Relaxed structures from a DFT study of Cr on Ti's site at the prismatic ⟨a⟩ edge dislocation in Ti (P63/mmc)

They can include metastable forms and reference structures, such as a clean host or a free molecule. Learned potentials proposed many of the starting structures, and made any amorphous part.

The defect in the dipole's cell (CrTi647), relaxed in PBEsol with the first 422 atoms held:
648
Lattice="39.0903 0 0 1.3669 30.2865 0 0 0 9.1859" pbc="T T T"
Ti 32.385 1.411 0.001
Ti 23.411 1.481 0.001
Ti 35.373 1.464 0.001
Ti 38.375 1.549 0.001
Ti 20.424 1.571 0.001
Ti 2.349 1.72 0.001
Ti 17.387 1.731 0.001
Ti 5.351 1.794 0.001
Ti 8.366 1.8 0.001
Ti 11.387 1.804 0.001
Ti 14.396 1.802 0.001
Ti 24.913 3.932 0.001
Ti 27.893 3.876 0.001
Ti 30.874 3.868 0.001
Ti 33.861 3.909 0.001
Ti 21.937 4.013 0.001
Ti 36.849 3.979 0.001
Ti 0.764 4.079 0.001
Ti 18.945 4.115 0.001
Ti 3.854 4.269 0.001
Ti 6.862 4.295 0.001
Ti 9.87 4.295 0.001
Ti 12.877 4.305 0.001
Ti 15.878 4.289 0.001
Ti 26.432 6.398 0.001
Ti 29.382 6.362 0.001
Ti 32.337 6.375 0.001
Ti 35.302 6.436 0.001
Ti 23.477 6.478 0.001
Ti 38.282 6.525 0.001
Ti 2.228 6.642 0.002
Ti 20.506 6.574 0.001
Ti 17.483 6.685 0.001
Ti 5.391 6.898 0.001
Ti 8.375 6.884 0.002
Ti 11.351 6.891 0.001
Ti 14.333 6.92 0.001
Ti 27.943 8.894 0.002
Ti 30.827 8.877 0.002
Ti 33.71 8.913 0.002
Ti 25.071 8.961 0.001
Ti 36.578 9 0.001
Ti 22.211 9.059 0.001
Ti 39.423 9.109 0.001
Ti 19.377 9.171 0.001
Ti 3.113 9.296 0.001
Ti 16.602 9.344 0.001
Ti 5.839 9.607 0.001
Ti 8.523 9.632 0
Ti 11.192 9.638 0.001
Ti 13.875 9.627 0
Ti 37.869 11.627 0.001
Ti 20.923 11.703 0.001
Ti 1.561 11.802 0.001
Ti 18.141 11.864 0.001
Ti 4.327 12.024 0.001
Ti 15.372 12.058 0
Ti 7.117 12.158 0
Ti 9.85 12.176 0
Ti 12.583 12.172 0
Ti 39.161 14.312 0.001
Ti 2.85 14.49 0
Ti 16.836 14.532 0
Ti 5.649 14.619 0
Ti 14.035 14.642 0
Ti 8.451 14.713 0
Ti 11.234 14.721 0
Ti 1.383 16.986 0.001
Ti 4.19 17.102 0
Ti 15.478 17.134 0
Ti 7.008 17.199 0
Ti 12.66 17.216 0
Ti 9.834 17.254 0
Ti 2.712 19.585 0
Ti 5.546 19.679 0
Ti 8.393 19.742 0
Ti 14.098 19.705 0
Ti 11.25 19.751 0
Ti 1.205 22.046 0.001
Ti 4.048 22.139 0
Ti 6.919 22.209 0
Ti 9.806 22.24 0
Ti 12.693 22.23 0
Ti 15.567 22.177 0
Ti 2.381 24.583 0.001
Ti 17.145 24.63 0.001
Ti 5.343 24.656 0.001
Ti 8.299 24.703 0.001
Ti 11.252 24.716 0.001
Ti 14.201 24.69 0
Ti 39.858 26.967 0.001
Ti 3.774 27.076 0.001
Ti 6.763 27.138 0.001
Ti 15.732 27.129 0.001
Ti 18.709 27.059 0.001
Ti 9.754 27.17 0.001
Ti 12.748 27.167 0.001
Ti 38.268 29.313 0.001
Ti 2.236 29.48 0.001
Ti 20.234 29.476 0.001
Ti 5.241 29.573 0.001
Ti 8.236 29.614 0.001
Ti 11.249 29.623 0.001
Ti 14.257 29.614 0.001
Ti 17.243 29.571 0.001
Ti 33.896 0.686 2.298
Ti 21.884 0.766 2.297
Ti 36.899 0.769 2.298
Ti 0.867 0.935 2.298
Ti 18.854 0.921 2.297
Ti 3.864 1.004 2.298
Ti 6.856 1.041 2.298
Ti 9.875 1.048 2.298
Ti 12.889 1.037 2.298
Ti 15.872 0.995 2.297
Ti 26.385 3.129 2.298
Ti 29.379 3.104 2.298
Ti 32.376 3.125 2.298
Ti 23.403 3.187 2.298
Ti 35.368 3.178 2.298
Ti 20.412 3.292 2.297
Ti 38.373 3.281 2.298
Ti 2.346 3.454 2.298
Ti 5.339 3.489 2.298
Ti 8.357 3.471 2.298
Ti 11.383 3.473 2.298
Ti 14.395 3.491 2.297
Ti 17.376 3.454 2.297
Ti 24.949 5.619 2.298
Ti 27.9 5.572 2.298
Ti 30.854 5.567 2.298
Ti 33.814 5.604 2.298
Ti 22 5.694 2.297
Ti 36.776 5.669 2.298
Ti 0.678 5.772 2.298
Ti 19.022 5.796 2.297
Ti 3.771 5.925 2.298
Ti 6.843 5.861 2.298
Ti 9.865 5.852 2.298
Ti 12.887 5.869 2.298
Ti 15.95 5.94 2.297
Ti 29.377 8.042 2.298
Ti 23.627 8.146 2.298
Ti 26.494 8.072 2.298
Ti 32.266 8.056 2.298
Ti 35.148 8.111 2.298
Ti 20.787 8.239 2.297
Ti 38.002 8.199 2.298
Ti 1.756 8.311 2.298
Ti 7.156 8.42 2.299
Ti 9.861 8.409 2.297
Ti 12.566 8.43 2.298
Ti 17.958 8.35 2.297
Ti 4.507 8.522 2.297
Ti 15.214 8.545 2.297
Ti 22.278 10.708 2.297
Ti 36.501 10.655 2.298
Ti 19.467 10.822 2.297
Ti 39.325 10.765 2.298
Ti 3.027 10.933 2.298
Ti 8.491 11.031 2.296
Ti 11.216 11.036 2.297
Ti 16.682 10.976 2.297
Ti 5.783 11.106 2.297
Ti 13.925 11.126 2.296
Ti 37.844 13.247 2.298
Ti 1.539 13.408 2.297
Ti 18.159 13.468 2.297
Ti 4.312 13.583 2.297
Ti 15.382 13.616 2.296
Ti 7.101 13.678 2.296
Ti 9.845 13.676 2.296
Ti 12.59 13.691 2.296
Ti 39.16 15.911 2.297
Ti 2.842 16.089 2.297
Ti 16.836 16.133 2.297
Ti 5.642 16.208 2.297
Ti 14.029 16.231 2.296
Ti 8.444 16.283 2.297
Ti 11.225 16.29 2.296
Ti 1.352 18.601 2.297
Ti 4.16 18.729 2.297
Ti 6.988 18.82 2.297
Ti 12.653 18.835 2.297
Ti 15.484 18.76 2.297
Ti 9.82 18.866 2.297
Ti 2.621 21.239 2.297
Ti 5.482 21.335 2.297
Ti 8.358 21.395 2.297
Ti 11.242 21.402 2.297
Ti 14.12 21.357 2.297
Ti 39.953 23.716 2.297
Ti 3.851 23.811 2.297
Ti 15.668 23.847 2.297
Ti 6.816 23.886 2.297
Ti 9.772 23.919 2.297
Ti 12.721 23.905 2.297
Ti 2.291 26.268 2.297
Ti 5.279 26.346 2.297
Ti 17.201 26.312 2.297
Ti 8.265 26.399 2.297
Ti 11.247 26.414 2.297
Ti 14.226 26.38 2.297
Ti 36.784 28.528 2.297
Ti 39.85 28.698 2.297
Ti 3.764 28.789 2.297
Ti 6.75 28.849 2.297
Ti 15.731 28.833 2.297
Ti 18.706 28.764 2.297
Ti 9.744 28.885 2.297
Ti 12.745 28.879 2.297
Ti 32.385 1.41 4.594
Ti 23.411 1.481 4.594
Ti 35.373 1.464 4.594
Ti 38.375 1.549 4.594
Ti 20.424 1.571 4.594
Ti 2.349 1.72 4.594
Ti 17.387 1.73 4.594
Ti 5.351 1.794 4.594
Ti 8.366 1.8 4.594
Ti 11.387 1.803 4.594
Ti 14.396 1.802 4.594
Ti 24.913 3.932 4.594
Ti 27.893 3.875 4.594
Ti 30.874 3.868 4.594
Ti 33.861 3.909 4.594
Ti 21.937 4.013 4.594
Ti 36.849 3.979 4.594
Ti 0.764 4.079 4.594
Ti 18.945 4.115 4.594
Ti 3.854 4.269 4.594
Ti 6.862 4.295 4.594
Ti 9.87 4.295 4.594
Ti 12.877 4.305 4.594
Ti 15.878 4.289 4.594
Ti 26.432 6.398 4.594
Ti 29.382 6.362 4.594
Ti 32.337 6.375 4.594
Ti 35.302 6.436 4.594
Ti 23.477 6.478 4.594
Ti 38.282 6.525 4.594
Ti 2.228 6.642 4.595
Ti 20.506 6.574 4.594
Ti 17.483 6.685 4.594
Ti 5.39 6.898 4.594
Ti 8.375 6.884 4.595
Ti 11.351 6.89 4.594
Ti 14.332 6.92 4.594
Ti 27.943 8.894 4.594
Ti 30.827 8.877 4.595
Ti 33.71 8.913 4.595
Ti 25.071 8.961 4.594
Ti 36.578 9 4.594
Ti 22.211 9.059 4.594
Ti 39.423 9.109 4.594
Ti 19.377 9.171 4.594
Ti 3.113 9.296 4.594
Ti 16.602 9.344 4.594
Ti 5.839 9.607 4.594
Ti 8.523 9.632 4.593
Ti 11.192 9.638 4.594
Ti 13.875 9.628 4.593
Ti 37.869 11.626 4.594
Ti 20.923 11.703 4.594
Ti 1.561 11.802 4.594
Ti 18.142 11.864 4.594
Ti 4.327 12.024 4.593
Ti 15.372 12.058 4.593
Ti 7.117 12.158 4.593
Ti 9.85 12.176 4.593
Ti 12.583 12.172 4.593
Ti 39.161 14.313 4.594
Ti 2.85 14.49 4.593
Ti 16.836 14.532 4.593
Ti 5.649 14.619 4.593
Ti 14.035 14.642 4.593
Ti 8.451 14.714 4.593
Ti 11.234 14.721 4.593
Ti 1.383 16.986 4.594
Ti 4.19 17.102 4.593
Ti 15.478 17.134 4.593
Ti 7.008 17.199 4.593
Ti 12.66 17.216 4.593
Ti 9.834 17.254 4.593
Ti 2.712 19.585 4.593
Ti 5.546 19.679 4.593
Ti 8.393 19.742 4.593
Ti 14.098 19.705 4.593
Ti 11.25 19.751 4.593
Ti 1.205 22.046 4.594
Ti 4.048 22.139 4.593
Ti 6.919 22.209 4.593
Ti 9.806 22.24 4.593
Ti 12.693 22.23 4.593
Ti 15.567 22.177 4.593
Ti 2.381 24.582 4.593
Ti 17.145 24.63 4.593
Ti 5.343 24.656 4.594
Ti 8.299 24.703 4.593
Ti 11.252 24.716 4.593
Ti 14.201 24.69 4.593
Ti 39.858 26.967 4.594
Ti 3.774 27.076 4.594
Ti 6.763 27.138 4.594
Ti 15.732 27.129 4.594
Ti 18.709 27.059 4.594
Ti 9.754 27.17 4.594
Ti 12.748 27.167 4.594
Ti 38.268 29.313 4.594
Ti 2.236 29.48 4.594
Ti 20.234 29.476 4.594
Ti 5.241 29.573 4.594
Ti 8.236 29.614 4.594
Ti 11.249 29.623 4.594
Ti 14.257 29.615 4.594
Ti 17.243 29.571 4.594
Ti 33.896 0.685 6.891
Ti 21.884 0.766 6.89
Ti 36.899 0.769 6.89
Ti 0.867 0.935 6.891
Ti 18.854 0.92 6.89
Ti 3.864 1.004 6.89
Ti 6.856 1.041 6.891
Ti 9.875 1.048 6.891
Ti 12.889 1.037 6.89
Ti 15.872 0.995 6.89
Ti 26.385 3.129 6.891
Ti 29.379 3.104 6.891
Ti 32.376 3.125 6.891
Ti 23.403 3.187 6.89
Ti 35.368 3.178 6.891
Ti 20.412 3.292 6.89
Ti 38.373 3.281 6.891
Ti 2.346 3.454 6.891
Ti 5.339 3.489 6.891
Ti 8.357 3.471 6.891
Ti 11.383 3.473 6.891
Ti 14.395 3.491 6.89
Ti 17.376 3.454 6.89
Ti 24.949 5.619 6.891
Ti 27.901 5.572 6.891
Ti 30.854 5.567 6.891
Ti 33.814 5.604 6.891
Ti 22 5.694 6.89
Ti 36.776 5.669 6.891
Ti 0.678 5.773 6.891
Ti 19.022 5.796 6.89
Ti 3.771 5.925 6.891
Ti 6.843 5.861 6.89
Ti 9.865 5.852 6.891
Ti 12.887 5.869 6.891
Ti 15.95 5.94 6.89
Ti 29.377 8.042 6.891
Ti 23.627 8.146 6.891
Ti 26.494 8.072 6.891
Ti 32.266 8.056 6.891
Ti 35.148 8.111 6.891
Ti 20.787 8.239 6.89
Ti 38.002 8.199 6.891
Ti 1.756 8.311 6.891
Ti 7.156 8.42 6.893
Ti 9.861 8.409 6.89
Ti 12.566 8.43 6.89
Ti 17.958 8.35 6.89
Ti 4.507 8.522 6.89
Ti 15.214 8.545 6.89
Ti 22.278 10.708 6.89
Ti 36.501 10.655 6.891
Ti 19.467 10.822 6.89
Ti 39.325 10.765 6.891
Ti 3.027 10.933 6.891
Ti 8.491 11.031 6.889
Ti 11.216 11.037 6.89
Ti 16.682 10.977 6.89
Ti 5.783 11.106 6.89
Ti 13.925 11.126 6.889
Ti 37.844 13.247 6.891
Ti 1.539 13.408 6.89
Ti 18.159 13.468 6.89
Ti 4.312 13.583 6.89
Ti 15.382 13.616 6.889
Ti 7.101 13.678 6.889
Ti 9.845 13.676 6.89
Ti 12.59 13.691 6.889
Ti 39.16 15.911 6.89
Ti 2.842 16.089 6.89
Ti 16.835 16.133 6.89
Ti 5.642 16.209 6.89
Ti 14.029 16.231 6.89
Ti 8.444 16.283 6.89
Ti 11.226 16.29 6.89
Ti 1.352 18.601 6.89
Ti 4.16 18.729 6.89
Ti 6.988 18.82 6.89
Ti 12.653 18.835 6.89
Ti 15.484 18.76 6.89
Ti 9.82 18.866 6.89
Ti 2.621 21.239 6.89
Ti 5.482 21.335 6.89
Ti 8.358 21.395 6.89
Ti 11.242 21.402 6.89
Ti 14.12 21.357 6.89
Ti 39.953 23.716 6.89
Ti 3.851 23.811 6.89
Ti 15.668 23.847 6.89
Ti 6.816 23.886 6.89
Ti 9.772 23.919 6.89
Ti 12.721 23.905 6.89
Ti 2.291 26.268 6.89
Ti 5.279 26.346 6.89
Ti 17.201 26.312 6.89
Ti 8.265 26.399 6.89
Ti 11.247 26.414 6.89
Ti 14.226 26.38 6.89
Ti 36.784 28.528 6.89
Ti 39.85 28.698 6.89
Ti 3.764 28.789 6.89
Ti 6.75 28.849 6.89
Ti 15.731 28.832 6.89
Ti 18.706 28.764 6.89
Ti 9.744 28.885 6.89
Ti 12.745 28.879 6.89
Ti 29.39 1.388 0.004
Ti 29.387 11.422 0.002
Ti 32.22 11.442 0.001
Ti 26.556 11.479 0
Ti 35.052 11.515 0.001
Ti 23.73 11.572 0.004
Ti 27.995 14.015 0.003
Ti 30.773 13.993 0
Ti 33.577 14.047 0
Ti 36.384 14.146 0.002
Ti 22.397 14.218 0.001
Ti 19.619 14.382 0.008
Ti 29.368 16.614 0.001
Ti 32.114 16.59 0.005
Ti 23.846 16.734 0.044
Ti 34.91 16.661 0.003
Ti 37.687 16.821 0
Ti 25.271 19.202 0.014
Ti 30.711 19.259 0.01
Ti 36.194 19.305 -0.001
Ti 19.747 19.524 0.014
Ti 38.981 19.468 0.001
Ti 16.929 19.627 0.004
Ti 34.72 21.734 0.006
Ti 37.457 21.933 -0.001
Ti 21.288 21.996 0.017
Ti 35.366 24.337 0.001
Ti 29.282 24.423 0.001
Ti 20.125 24.541 0.023
Ti 38.478 24.48 0.001
Ti 24.739 26.792 0.014
Ti 30.777 26.804 0.016
Ti 33.81 26.784 0.003
Ti 36.8 26.794 -0.001
Ti 21.722 26.924 0
Ti 32.28 29.226 -0.001
Ti 26.248 29.258 0.008
Ti 35.278 29.256 0.003
Ti 27.964 19.327 0.133
Ti 24.103 21.805 0.111
Ti 29.356 21.864 0.118
Ti 26.266 24.375 0.053
Ti 24.879 0.692 2.298
Ti 27.869 0.66 2.298
Ti 30.897 0.655 2.297
Ti 27.949 10.546 2.298
Ti 30.806 10.534 2.298
Ti 25.109 10.612 2.297
Ti 33.658 10.576 2.298
Ti 29.373 13.034 2.298
Ti 26.55 13.097 2.298
Ti 32.202 13.067 2.298
Ti 35.025 13.145 2.298
Ti 23.74 13.204 2.297
Ti 20.941 13.316 2.297
Ti 27.981 15.586 2.298
Ti 30.755 15.561 2.298
Ti 33.563 15.633 2.298
Ti 25.199 15.681 2.297
Ti 36.371 15.746 2.298
Ti 22.375 15.825 2.297
Ti 19.61 16.005 2.297
Ti 26.603 18.125 2.298
Ti 29.381 18.131 2.298
Ti 32.109 18.118 2.297
Ti 34.89 18.216 2.297
Ti 23.868 18.433 2.297
Ti 37.659 18.417 2.297
Ti 21.126 18.505 2.297
Ti 18.305 18.648 2.297
Ti 33.397 20.635 2.298
Cr 28.372 20.675 2.298
Ti 30.729 20.665 2.297
Ti 25.9 20.83 2.297
Ti 36.114 20.926 2.297
Ti 22.692 20.956 2.297
Ti 38.876 21.121 2.297
Ti 19.862 21.187 2.297
Ti 17.006 21.28 2.297
Ti 27.835 23.253 2.297
Ti 30.781 23.41 2.298
Ti 33.754 23.356 2.298
Ti 21.702 23.646 2.297
Ti 24.676 23.568 2.298
Ti 36.916 23.602 2.297
Ti 18.635 23.749 2.297
Ti 26.282 26.02 2.298
Ti 29.224 25.978 2.298
Ti 32.279 25.976 2.297
Ti 35.287 25.986 2.297
Ti 23.193 26.082 2.297
Ti 20.178 26.237 2.297
Ti 38.375 26.167 2.297
Ti 24.719 28.525 2.297
Ti 27.747 28.472 2.297
Ti 30.76 28.488 2.297
Ti 33.779 28.473 2.298
Ti 21.71 28.659 2.297
Ti 27.964 19.327 4.463
Ti 24.103 21.805 4.484
Ti 29.356 21.864 4.476
Ti 26.267 24.374 4.541
Ti 26.391 1.417 4.599
Ti 29.39 1.388 4.591
Ti 29.387 11.422 4.594
Ti 32.22 11.443 4.595
Ti 26.556 11.478 4.596
Ti 35.052 11.515 4.595
Ti 23.731 11.572 4.591
Ti 27.995 14.015 4.593
Ti 30.773 13.993 4.596
Ti 33.577 14.046 4.596
Ti 25.192 14.096 4.597
Ti 36.383 14.146 4.594
Ti 22.397 14.218 4.594
Ti 19.619 14.382 4.587
Ti 26.635 16.618 4.599
Ti 29.368 16.614 4.594
Ti 32.114 16.59 4.59
Ti 23.846 16.734 4.551
Ti 34.91 16.661 4.593
Ti 37.687 16.821 4.595
Ti 21.072 16.89 4.6
Ti 18.285 17.036 4.603
Ti 25.27 19.202 4.581
Ti 33.433 19.153 4.601
Ti 30.711 19.259 4.585
Ti 36.194 19.305 4.595
Ti 19.747 19.524 4.58
Ti 38.981 19.468 4.593
Ti 16.93 19.627 4.59
Ti 34.72 21.734 4.589
Ti 32.075 21.868 4.606
Ti 37.457 21.933 4.596
Ti 21.288 21.996 4.577
Ti 18.439 22.095 4.605
Ti 35.366 24.337 4.594
Ti 23.14 24.404 4.627
Ti 29.282 24.423 4.595
Ti 32.312 24.422 4.599
Ti 20.125 24.541 4.572
Ti 38.478 24.479 4.593
Ti 24.739 26.792 4.581
Ti 27.746 26.801 4.619
Ti 30.777 26.804 4.579
Ti 33.81 26.784 4.592
Ti 36.8 26.794 4.595
Ti 21.722 26.924 4.595
Ti 29.255 29.231 4.596
Ti 32.279 29.226 4.596
Ti 23.265 29.324 4.601
Ti 26.248 29.258 4.587
Ti 35.278 29.256 4.592
Ti 22.533 19.387 4.65
Ti 26.707 21.84 4.835
Ti 24.866 0.682 6.891
Ti 27.885 0.662 6.891
Ti 30.894 0.659 6.891
Ti 27.951 10.544 6.891
Ti 30.806 10.534 6.891
Ti 25.106 10.611 6.89
Ti 33.658 10.576 6.891
Ti 29.375 13.03 6.891
Ti 26.551 13.099 6.891
Ti 32.203 13.066 6.891
Ti 35.025 13.147 6.891
Ti 23.737 13.189 6.89
Ti 20.933 13.318 6.89
Ti 27.973 15.59 6.891
Ti 30.759 15.567 6.891
Ti 33.558 15.641 6.891
Ti 25.169 15.695 6.891
Ti 36.367 15.745 6.891
Ti 22.401 15.818 6.89
Ti 19.614 15.971 6.89
Ti 26.651 18.145 6.891
Ti 29.338 18.136 6.891
Ti 32.076 18.105 6.89
Ti 23.862 18.238 6.89
Ti 34.885 18.212 6.89
Ti 37.658 18.419 6.89
Ti 21.059 18.506 6.89
Ti 18.301 18.675 6.89
Ti 28.093 20.634 6.891
Ti 30.726 20.645 6.89
Ti 33.389 20.639 6.891
Ti 25.303 20.666 6.89
Ti 36.104 20.929 6.89
Ti 22.692 21.119 6.89
Ti 38.875 21.117 6.89
Ti 19.882 21.162 6.89
Ti 16.992 21.278 6.89
Ti 24.787 23.415 6.891
Ti 30.799 23.412 6.891
Ti 33.751 23.352 6.891
Ti 27.811 23.488 6.891
Ti 36.921 23.604 6.89
Ti 21.575 23.661 6.89
Ti 18.636 23.774 6.89
Ti 26.215 25.978 6.89
Ti 29.294 26 6.891
Ti 32.281 25.994 6.891
Ti 35.282 25.983 6.89
Ti 23.206 26.105 6.891
Ti 20.183 26.217 6.89
Ti 38.377 26.165 6.89
Ti 24.741 28.503 6.89
Ti 27.73 28.497 6.89
Ti 30.764 28.474 6.891
Ti 33.791 28.476 6.89
Ti 21.698 28.654 6.89
Ti 26.707 21.84 8.946
Ti 22.534 19.387 9.131
Ti 26.392 1.417 9.182
Ti 25.192 14.096 9.184
Ti 26.635 16.618 9.182
Ti 21.072 16.89 9.181
Ti 18.285 17.036 9.177
Ti 33.433 19.153 9.18
Ti 32.075 21.867 9.174
Ti 18.439 22.095 9.175
Ti 23.14 24.404 9.154
Ti 32.313 24.422 9.182
Ti 27.746 26.801 9.162
Ti 29.255 29.231 9.185
Ti 23.265 29.324 9.18
